Relaxed structures: Pna21 MgGeN2(010) on P63/mmc WSe2(0001)

2 cells of MgGeN2(010) on 6 of WSe2(0001), with [100] along [1-100]; the film is strained by +4.1% and −4.1% in the plane and +0.0% along its normal. The learned potential PET-MAD placed the film on the substrate, for up to three pairs of terminations. DFT then relaxed up to 6 Å on each side of the interface, with the rest of the substrate held and the rest of the film rigid, and the same atoms of each slab alone.

The interface (24 Ge, 24 Mg, 48 N, 48 Se and 24 W atoms), relaxed in r2SCAN+rVV10:
168
Lattice="0 5.7146 0 -9.8979 0 0 0 0 57.6" pbc="T T F"
Se -8.242 0.946 6.629
Se -4.942 0.946 6.629
Se -1.643 0.946 6.629
Se -9.892 3.803 6.629
Se -6.592 3.803 6.629
Se -3.293 3.803 6.629
W -9.894 1.898 8.292
W -6.595 1.898 8.292
W -3.296 1.898 8.292
W -8.245 4.755 8.292
W -4.945 4.755 8.292
W -1.646 4.755 8.292
Se -8.245 0.945 9.953
Se -4.945 0.945 9.953
Se -1.646 0.945 9.953
Se -9.894 3.803 9.953
Se -6.595 3.803 9.953
Se -3.296 3.803 9.953
Se -6.599 1.905 13.269
Se -3.299 1.905 13.269
Se 0 1.905 13.269
Se -8.248 4.762 13.269
Se -4.949 4.762 13.269
Se -1.65 4.762 13.269
W -8.248 0.952 14.935
W -4.949 0.952 14.935
W -1.65 0.952 14.935
W -6.599 3.81 14.935
W -3.299 3.81 14.935
W 0 3.81 14.935
Se -6.599 1.905 16.601
Se -3.299 1.905 16.601
Se 0 1.905 16.601
Se -8.248 4.762 16.601
Se -4.949 4.762 16.601
Se -1.65 4.762 16.601
Se -8.248 0.952 19.81
Se -4.949 0.952 19.81
Se -1.65 0.952 19.81
Se -6.599 3.81 19.81
Se -3.299 3.81 19.81
Se 0 3.81 19.81
W -6.599 1.905 21.477
W -3.299 1.905 21.477
W 0 1.905 21.477
W -8.248 4.762 21.477
W -4.949 4.762 21.477
W -1.65 4.762 21.477
Se -8.248 0.952 23.143
Se -4.949 0.952 23.143
Se -1.65 0.952 23.143
Se -6.599 3.81 23.143
Se -3.299 3.81 23.143
Se 0 3.81 23.143
Se -9.894 1.867 26.368
Se -6.598 1.891 26.424
Se -3.324 1.876 26.388
Se -8.234 4.74 26.401
Se -4.967 4.746 26.421
Se -1.665 4.731 26.356
W -1.657 0.918 28.029
W -3.295 3.783 28.048
W -0.017 3.781 28.02
W -8.259 0.93 28.067
W -4.951 0.934 28.091
W -6.606 3.79 28.098
Se -3.274 1.885 29.725
Se -0.029 1.887 29.695
Se -8.299 4.732 29.728
Se -1.643 4.732 29.692
Se -6.617 1.882 29.751
Se -4.925 4.733 29.752
N -6.866 5.427 32.644
N -2.056 5.435 32.637
Mg -8.898 5.37 32.724
Mg -4.1 5.377 32.709
N -9.589 1.594 32.919
N -4.634 1.672 32.882
Ge -6.375 1.34 33.052
Ge -1.449 1.297 33.061
N -7.121 2.41 34.303
N -2.157 2.411 34.3
Mg -1.586 4.362 34.318
Ge -8.964 2.448 34.416
Ge -4 2.462 34.407
Mg -6.518 4.354 34.352
N -9.397 4.281 34.481
N -4.45 4.281 34.505
N -9.406 1.426 35.944
N -4.452 1.428 35.931
Ge -8.942 5.306 36.009
Ge -3.985 5.309 36.012
Mg -6.539 1.518 36.101
Mg -1.595 1.52 36.102
N -2.143 5.235 36.148
N -7.099 5.237 36.152
N -9.573 4.539 37.564
N -4.624 4.543 37.567
Mg -9.011 2.549 37.672
Mg -4.062 2.549 37.672
Ge -6.468 4.475 37.705
Ge -1.519 4.475 37.705
N -6.922 2.638 37.805
N -1.973 2.638 37.805
N -6.921 5.496 39.224
N -1.972 5.496 39.224
Ge -6.468 1.618 39.325
Ge -1.519 1.618 39.325
Mg -9.011 5.407 39.356
Mg -4.062 5.407 39.356
N -9.582 1.687 39.457
N -4.633 1.687 39.457
N -7.106 2.39 40.87
N -2.157 2.39 40.87
Ge -8.942 2.458 41.003
Ge -3.993 2.458 41.003
Mg -6.538 4.386 40.969
Mg -1.589 4.386 40.969
N -9.394 4.296 41.101
N -4.445 4.296 41.101
N -9.395 1.438 42.523
N -4.446 1.438 42.523
Ge -8.942 5.315 42.621
Ge -3.993 5.315 42.621
Mg -6.537 1.528 42.655
Mg -1.589 1.528 42.655
N -7.107 5.247 42.755
N -2.159 5.247 42.755
N -9.582 4.544 44.167
N -4.633 4.544 44.167
Mg -9.011 2.549 44.267
Mg -4.062 2.549 44.267
Ge -6.468 4.475 44.3
Ge -1.519 4.475 44.3
N -6.922 2.638 44.4
N -1.973 2.638 44.4
N -6.921 5.496 45.819
N -1.972 5.496 45.819
Ge -6.468 1.618 45.92
Ge -1.519 1.618 45.92
Mg -9.011 5.407 45.951
Mg -4.062 5.407 45.951
N -9.582 1.687 46.052
N -4.633 1.687 46.052
N -7.099 2.379 47.472
N -2.15 2.379 47.472
Mg -6.546 4.377 47.514
Mg -1.597 4.377 47.514
Ge -8.938 2.447 47.6
Ge -3.989 2.447 47.6
N -9.408 4.281 47.693
N -4.458 4.281 47.693
N -9.394 1.424 49.12
N -4.445 1.424 49.12
Ge -8.959 5.311 49.215
Ge -4.01 5.311 49.215
Mg -6.53 1.494 49.289
Mg -1.581 1.494 49.289
N -7.119 5.261 49.322
N -2.171 5.261 49.322
Ge -6.385 4.168 50.557
Ge -1.436 4.168 50.557
N -9.592 4.508 50.74
N -4.644 4.508 50.74
Mg -8.956 2.546 50.862
Mg -4.007 2.546 50.862
N -6.935 2.575 50.998
N -1.986 2.575 50.998

The strained slab of Pna21 MgGeN2(010) alone (24 Ge, 24 Mg and 48 N atoms), relaxed in r2SCAN+rVV10:
96
Lattice="0 5.7146 0 -9.8979 0 0 0 0 32" pbc="T T F"
N -6.935 5.423 6.807
N -1.986 5.423 6.807
Mg -8.962 5.394 6.939
Mg -4.013 5.394 6.939
N -9.592 1.638 7.082
N -4.643 1.638 7.082
Ge -6.389 1.308 7.241
Ge -1.44 1.308 7.241
N -7.116 2.403 8.488
N -2.167 2.403 8.488
Mg -6.529 4.353 8.514
Mg -1.58 4.353 8.514
Ge -8.959 2.454 8.596
Ge -4.01 2.454 8.596
N -9.4 4.281 8.687
N -4.451 4.281 8.687
N -9.407 1.426 10.124
N -4.458 1.426 10.124
Ge -8.939 5.307 10.204
Ge -3.99 5.307 10.204
Mg -6.544 1.517 10.289
Mg -1.595 1.517 10.289
N -7.097 5.233 10.337
N -2.148 5.233 10.337
N -9.575 4.539 11.756
N -4.626 4.539 11.756
Mg -9.013 2.547 11.86
Mg -4.064 2.547 11.86
Ge -6.47 4.473 11.893
Ge -1.521 4.473 11.893
N -6.924 2.636 11.993
N -1.975 2.636 11.993
N -6.923 5.494 13.412
N -1.974 5.494 13.412
Ge -6.47 1.616 13.513
Ge -1.521 1.616 13.513
Mg -9.013 5.405 13.544
Mg -4.064 5.405 13.544
N -9.584 1.685 13.645
N -4.635 1.685 13.645
N -7.108 2.388 15.058
N -2.159 2.388 15.058
Ge -8.944 2.456 15.191
Ge -3.995 2.456 15.191
Mg -6.54 4.383 15.158
Mg -1.591 4.383 15.158
N -9.396 4.294 15.289
N -4.447 4.294 15.289
N -9.397 1.436 16.711
N -4.448 1.436 16.711
Mg -6.539 1.526 16.843
Mg -1.591 1.526 16.843
Ge -8.944 5.312 16.81
Ge -3.995 5.312 16.81
N -7.109 5.245 16.943
N -2.16 5.245 16.943
N -9.585 4.542 18.355
N -4.636 4.542 18.355
Mg -9.013 2.547 18.456
Mg -4.064 2.547 18.456
Ge -6.47 4.473 18.488
Ge -1.521 4.473 18.488
N -6.924 2.636 18.589
N -1.975 2.636 18.589
N -6.923 5.494 20.008
N -1.974 5.494 20.008
Ge -6.47 1.616 20.108
Ge -1.521 1.616 20.108
Mg -9.013 5.405 20.14
Mg -4.064 5.405 20.14
N -9.584 1.685 20.241
N -4.635 1.685 20.241
N -7.101 2.377 21.66
N -2.152 2.377 21.66
Mg -6.548 4.375 21.703
Mg -1.599 4.375 21.703
Ge -8.94 2.445 21.788
Ge -3.991 2.445 21.788
N -9.409 4.279 21.881
N -4.46 4.279 21.881
N -9.396 1.422 23.308
N -4.447 1.422 23.308
Ge -8.961 5.309 23.404
Ge -4.012 5.309 23.404
Mg -6.532 1.492 23.477
Mg -1.583 1.492 23.477
N -7.121 5.259 23.511
N -2.173 5.259 23.511
Ge -6.387 4.166 24.745
Ge -1.438 4.166 24.745
N -9.595 4.506 24.928
N -4.646 4.506 24.928
Mg -8.958 2.544 25.051
Mg -4.009 2.544 25.051
N -6.937 2.572 25.186
N -1.988 2.572 25.186

The interface (24 Ge, 24 Mg, 48 N, 48 Se and 24 W atoms), relaxed in r2SCAN+rVV10:
168
Lattice="0 5.7146 0 -9.8979 0 0 0 0 57.6" pbc="T T F"
Se -8.242 0.946 6.605
Se -4.942 0.946 6.605
Se -1.643 0.946 6.605
Se -9.892 3.803 6.605
Se -6.592 3.803 6.605
Se -3.293 3.803 6.605
W -9.894 1.898 8.268
W -6.595 1.898 8.268
W -3.296 1.898 8.268
W -8.245 4.755 8.268
W -4.945 4.755 8.268
W -1.646 4.755 8.268
Se -8.245 0.945 9.929
Se -4.945 0.945 9.929
Se -1.646 0.945 9.929
Se -9.894 3.803 9.929
Se -6.595 3.803 9.929
Se -3.296 3.803 9.929
Se -6.599 1.905 13.245
Se -3.299 1.905 13.245
Se 0 1.905 13.245
Se -8.248 4.762 13.245
Se -4.949 4.762 13.245
Se -1.65 4.762 13.245
W -8.248 0.952 14.911
W -4.949 0.952 14.911
W -1.65 0.952 14.911
W -6.599 3.81 14.911
W -3.299 3.81 14.911
W 0 3.81 14.911
Se -6.599 1.905 16.577
Se -3.299 1.905 16.577
Se 0 1.905 16.577
Se -8.248 4.762 16.577
Se -4.949 4.762 16.577
Se -1.65 4.762 16.577
Se -8.248 0.952 19.786
Se -4.949 0.952 19.786
Se -1.65 0.952 19.786
Se -6.599 3.81 19.786
Se -3.299 3.81 19.786
Se 0 3.81 19.786
W -6.599 1.905 21.453
W -3.299 1.905 21.453
W 0 1.905 21.453
W -8.248 4.762 21.453
W -4.949 4.762 21.453
W -1.65 4.762 21.453
Se -8.248 0.952 23.119
Se -4.949 0.952 23.119
Se -1.65 0.952 23.119
Se -6.599 3.81 23.119
Se -3.299 3.81 23.119
Se 0 3.81 23.119
Se -9.896 2.001 26.427
Se -6.6 1.981 26.371
Se -3.274 1.986 26.397
Se -4.936 4.841 26.36
Se -8.255 4.854 26.392
Se -1.631 4.865 26.411
W -4.947 1.028 28.032
W -6.588 3.895 28.028
W -3.296 3.902 28.045
W -8.231 1.036 28.066
W -1.642 1.04 28.094
W -9.885 3.914 28.084
Se -9.869 2.008 29.745
Se -6.571 1.998 29.7
Se -3.329 2.001 29.716
Se -8.209 4.848 29.739
Se -4.95 4.842 29.697
Se -1.662 4.843 29.746
N -9.647 0.053 32.612
N -4.722 0.113 32.628
Mg -9.111 2.006 32.711
Mg -4.07 2.01 32.716
N -7.1 1.999 32.927
N -2.061 1.985 32.909
Ge -6.396 0.327 33.05
Ge -1.421 0.281 33.037
N -7.038 4.838 34.295
N -2.108 4.825 34.286
Ge -6.553 3.018 34.376
Ge -1.592 3.013 34.386
Mg -9.079 4.923 34.374
Mg -4.154 4.929 34.369
N -9.657 2.945 34.503
N -4.711 2.938 34.481
N -7.182 2.247 35.936
N -2.24 2.241 35.933
Ge -4.084 2.168 36.046
Mg -1.684 0.248 36.054
Mg -6.629 0.253 36.061
Ge -9.025 2.167 36.053
N -9.494 0.331 36.158
N -4.544 0.332 36.158
N -9.496 3.191 37.569
N -4.548 3.192 37.563
Mg -6.629 3.097 37.709
Mg -1.68 3.097 37.709
Ge -9.036 5.023 37.678
Ge -4.087 5.023 37.678
N -7.201 5.092 37.81
N -2.252 5.092 37.81
N -9.674 0.08 39.223
N -4.725 0.08 39.223
Mg -9.105 2.076 39.322
Mg -4.157 2.076 39.322
Ge -6.561 0.148 39.356
Ge -1.611 0.148 39.356
N -7.013 1.986 39.454
N -2.064 1.986 39.454
N -7.014 4.842 40.875
N -2.065 4.842 40.875
Ge -6.561 3.005 40.974
Ge -1.612 3.005 40.974
Mg -9.105 4.933 41.008
Mg -4.156 4.933 41.008
N -9.675 2.937 41.108
N -4.726 2.937 41.108
N -7.201 2.234 42.52
N -2.252 2.234 42.52
Mg -6.63 0.239 42.62
Mg -1.681 0.239 42.62
Ge -9.036 2.165 42.653
Ge -4.087 2.165 42.653
N -9.489 0.328 42.753
N -4.54 0.328 42.753
N -9.489 3.186 44.172
N -4.54 3.186 44.172
Mg -6.629 3.097 44.304
Mg -1.68 3.097 44.304
Ge -9.036 5.023 44.273
Ge -4.087 5.023 44.273
N -7.201 5.092 44.405
N -2.252 5.092 44.405
N -9.674 0.08 45.818
N -4.725 0.08 45.818
Mg -9.105 2.076 45.918
Mg -4.157 2.076 45.918
Ge -6.561 0.148 45.952
Ge -1.611 0.148 45.952
N -7.013 1.986 46.05
N -2.064 1.986 46.05
N -7.017 4.839 47.467
N -2.068 4.839 47.467
Ge -6.554 3.001 47.567
Ge -1.605 3.001 47.567
Mg -9.108 4.92 47.565
Mg -4.159 4.92 47.565
N -9.662 2.925 47.699
N -4.713 2.925 47.699
N -7.186 2.234 49.125
N -2.237 2.234 49.125
Ge -9.02 2.154 49.249
Ge -4.071 2.154 49.249
N -9.516 0.334 49.341
Mg -6.613 0.251 49.253
N -4.567 0.334 49.341
Mg -1.664 0.251 49.253
Ge -8.844 4.86 50.583
Ge -3.895 4.86 50.583
N -9.518 3.174 50.726
N -4.569 3.174 50.726
Mg -6.576 3.185 50.869
Mg -1.627 3.185 50.869
N -7.179 5.095 51.012
N -2.23 5.095 51.012

The strained slab of Pna21 MgGeN2(010) alone (24 Ge, 24 Mg and 48 N atoms), relaxed in r2SCAN+rVV10:
96
Lattice="0 5.7146 0 -9.8979 0 0 0 0 32" pbc="T T F"
N -9.655 0.08 6.791
N -4.706 0.081 6.791
Mg -9.056 1.992 6.939
Mg -4.106 1.992 6.939
N -7.049 1.995 7.093
N -2.099 1.995 7.093
Ge -6.375 0.304 7.216
Ge -1.426 0.303 7.217
N -7.044 4.834 8.473
N -2.096 4.834 8.473
Mg -9.09 4.927 8.55
Mg -4.142 4.926 8.55
Ge -6.549 3.017 8.563
Ge -1.6 3.017 8.564
N -9.659 2.943 8.689
N -4.71 2.943 8.688
N -7.186 2.245 10.12
N -2.237 2.245 10.12
Mg -6.631 0.25 10.24
Mg -1.682 0.25 10.241
Ge -9.029 2.167 10.243
Ge -4.08 2.167 10.243
N -9.493 0.33 10.346
N -4.544 0.33 10.346
N -9.495 3.192 11.758
N -4.546 3.192 11.758
Mg -6.628 3.097 11.896
Mg -1.679 3.097 11.896
Ge -9.035 5.023 11.865
Ge -4.086 5.023 11.865
N -7.199 5.092 11.997
N -2.251 5.092 11.997
N -9.673 0.08 13.41
N -4.724 0.08 13.41
Ge -6.559 0.148 13.543
Ge -1.61 0.148 13.543
Mg -9.104 2.076 13.509
Mg -4.155 2.076 13.509
N -7.012 1.986 13.641
N -2.063 1.986 13.641
N -7.012 4.842 15.063
N -2.063 4.842 15.063
Ge -6.56 3.005 15.162
Ge -1.611 3.005 15.162
Mg -9.104 4.933 15.195
Mg -4.155 4.933 15.195
N -9.674 2.937 15.295
N -4.725 2.937 15.295
N -7.2 2.234 16.707
N -2.251 2.234 16.707
Mg -6.629 0.239 16.807
Mg -1.68 0.239 16.807
Ge -9.035 2.165 16.84
Ge -4.086 2.165 16.84
N -9.488 0.328 16.941
N -4.539 0.328 16.941
N -9.487 3.186 18.359
N -4.538 3.186 18.359
Mg -6.628 3.097 18.491
Mg -1.679 3.097 18.491
Ge -9.035 5.023 18.46
Ge -4.086 5.023 18.46
N -7.199 5.092 18.593
N -2.251 5.092 18.593
N -9.673 0.08 20.006
N -4.724 0.08 20.006
Ge -6.559 0.148 20.139
Ge -1.61 0.148 20.139
Mg -9.104 2.076 20.105
Mg -4.155 2.076 20.105
N -7.012 1.986 20.237
N -2.063 1.986 20.237
N -7.016 4.839 21.654
N -2.067 4.839 21.654
Ge -6.553 3.001 21.755
Ge -1.603 3.001 21.755
Mg -9.107 4.92 21.752
Mg -4.158 4.92 21.752
N -9.661 2.925 21.887
N -4.712 2.925 21.887
N -7.185 2.233 23.312
N -2.236 2.233 23.312
Mg -6.612 0.25 23.44
Mg -1.663 0.25 23.44
Ge -9.019 2.154 23.436
Ge -4.07 2.154 23.436
N -9.515 0.334 23.528
N -4.566 0.334 23.528
Ge -8.843 4.86 24.77
Ge -3.894 4.86 24.77
N -9.517 3.174 24.913
N -4.568 3.174 24.913
Mg -6.575 3.184 25.056
Mg -1.626 3.184 25.056
N -7.178 5.095 25.199
N -2.228 5.095 25.199
